Relaxed point defects in PtS2 (P-3m1)

Each is one defect in a periodic cell, named by the atoms that it adds and removes. Nearby atoms may have rearranged, and its site needn't be the most stable one. Unless it was free, the lattice is the bulk crystal's, which may come from another functional.

One S vacancy (Pt24S47), relaxed in HSE06:
71
Lattice="-10.5801 -6.1084 0 10.5801 -6.1084 0 0 0 13.088" pbc="T T T"
Pt -5.273 -9.165 0.03
Pt 5.273 -9.165 0.03
Pt -7.06 -6.104 0.009
Pt -3.516 -6.122 0.03
Pt 0 -6.116 0.009
Pt 3.516 -6.122 0.03
Pt 7.06 -6.104 0.009
Pt -1.756 -3.038 0.03
Pt 1.756 -3.038 0.03
S -3.471 -10.188 1.237
S 3.471 -10.188 1.237
S -1.729 -7.171 1.237
S 1.729 -7.171 1.237
S -8.838 -7.074 1.237
S 8.838 -7.074 1.237
S -3.527 -4.072 1.243
S 3.527 -4.072 1.243
S -5.292 -7.126 1.252
S 5.292 -7.126 1.252
S 0 -4.074 1.252
S -3.527 -8.145 5.564
S 0 -8.144 5.564
S 3.527 -8.145 5.564
S -8.817 -5.09 5.564
S -5.29 -5.09 5.564
S -1.763 -5.091 5.564
S 1.763 -5.091 5.564
S 5.29 -5.09 5.564
S 8.817 -5.09 5.564
S -3.527 -2.036 5.564
S 0 -2.036 5.564
S 3.527 -2.036 5.564
Pt -1.763 -9.163 6.791
Pt 1.763 -9.163 6.791
Pt -7.053 -6.108 6.792
Pt -3.527 -6.108 6.791
Pt 0 -6.108 6.792
Pt 3.527 -6.108 6.791
Pt 7.053 -6.108 6.792
Pt -5.29 -3.054 6.791
Pt -1.763 -3.054 6.791
Pt 1.763 -3.054 6.791
Pt 5.29 -3.054 6.791
Pt 0 0 6.791
S 0 -10.181 8.018
S -5.29 -7.127 8.019
S -1.764 -7.127 8.018
S 1.764 -7.127 8.018
S 5.29 -7.127 8.019
S -7.053 -4.072 8.018
S -3.527 -4.072 8.018
S 0 -4.072 8.019
S 3.527 -4.072 8.018
S 7.053 -4.072 8.018
S -1.763 -1.018 8.018
S 1.763 -1.018 8.018
S -1.751 -11.192 11.856
S 1.751 -11.192 11.856
S -3.512 -8.153 11.906
S 0 -8.159 11.856
S 3.512 -8.153 11.906
S -5.284 -5.091 11.891
S -1.766 -5.084 11.891
S 1.766 -5.084 11.891
S 5.284 -5.091 11.891
S -3.531 -2.041 11.891
S 0 -2.02 11.906
S 3.531 -2.041 11.891
Pt 0 -12.159 13.058
Pt -1.713 -9.192 13.058
Pt 1.713 -9.192 13.058
